Relaxed crystal structures

BeAl2S4 (Fd-3m), relaxed in r2SCAN:
{"group": "Fd-3m", "origin": 2, "cell": {"a": 9.731}, "sites": [["Be", "8a", 0.125, 0.125, 0.125], ["Al", "16d", 0.5, 0.5, 0.5], ["S", "32e", 0.2536, 0.2536, 0.2536]]}

BeB2S4 (P42/m), relaxed in r2SCAN:
{"group": "P4_2/m", "cell": {"a": 7.9, "c": 5.383}, "sites": [["Be", "2e", 0, 0, 0.25], ["B", "4j", 0.3679, 0.9538, 0], ["S", "4j", 0.157, 0.8622, 0], ["S", "4j", 0.4397, 0.1741, 0]]}
